Triclinic KSnSeS2 from first principles

KSnSeS2 was derived from KSnS3 (P-1; itself a constructed crystal) by replacing 33.3% of the S by Se in an ordered pattern.

Our DFT code relaxed the cell in r2SCAN, with our DFT code's soft PAW datasets, plane waves to 500 eV, Gaussian smearing of 0.02 eV. That geometry also served for the hybrid HSE06 (VASP).

Computing times, on virtual CPUs of a shared Intel Xeon server
Method | k-points | One run
r2SCAN (our DFT code) | 5×5×4 | 6.7 min on 1 CPU
r2SCAN+D3(BJ) (our DFT code) | 5×5×4 | 1.7 min on 1 CPU
DD-r2SCANH (VASP) | 3×3×2 | not given
HSE06 (VASP) | 3×3×2 | not given
One run is the wall time to compute the 10-atom cell from scratch, at fixed geometry with those k-points, plus any analysis of its bands, orbitals and charges, which differs between methods. One run of DD-r2SCANH (VASP) leaves out the run for its permittivity.

The formation energy's elemental references include the S8 molecule.

data_KSnSeS2
_symmetry_space_group_name_H-M 'P1'
_symmetry_Int_Tables_number 1
_cell_length_a 6.785
_cell_length_b 6.875
_cell_length_c 7.861
_cell_angle_alpha 98.93
_cell_angle_beta 115.53
_cell_angle_gamma 108.53
loop_
_atom_site_label
_atom_site_fract_x
_atom_site_fract_y
_atom_site_fract_z
S1 0.1795 0.6067 0.6194
S2 0.8267 0.3884 0.3876
S3 0.2357 0.6926 0.2306
Se1 0.74 0.2845 0.7589
S4 0.3244 0.2143 0.9476
Se2 0.6831 0.8099 0.0734
K1 0.2435 0.2001 0.3362
K2 0.7726 0.8051 0.6382
Sn1 0.2179 0.5164 0.9258
Sn2 0.7768 0.4821 0.0824

Method | Band gap (eV) | Formation energy (eV/atom) | Volume per atom (Å³) | Mean static permittivity
r2SCAN | 1.60 | −0.796 | 29.48 | 11.1
HSE06 | 2.26 | n/a | n/a | n/a

In r2SCAN the gap is indirect; the valence edge is mainly S p and Se p; the conduction edge is mainly Sn s, S p and Se p. Local-orbital LDA in the program CP2K disagrees on the volume per atom, giving 26.83 Å³. The hybrid DD-r2SCANH in the program VASP disagrees on the band gap, giving 2.84 eV. The hybrid HSE06 in our DFT code has no result, as it relaxes the crystal to another structure.

At 0 K, r2SCAN finds no imaginary vibration at the zone centre. Its r2SCAN energy of mixing from KSnS3 and KSnSe3 in the P-1 structure is +10 meV/atom.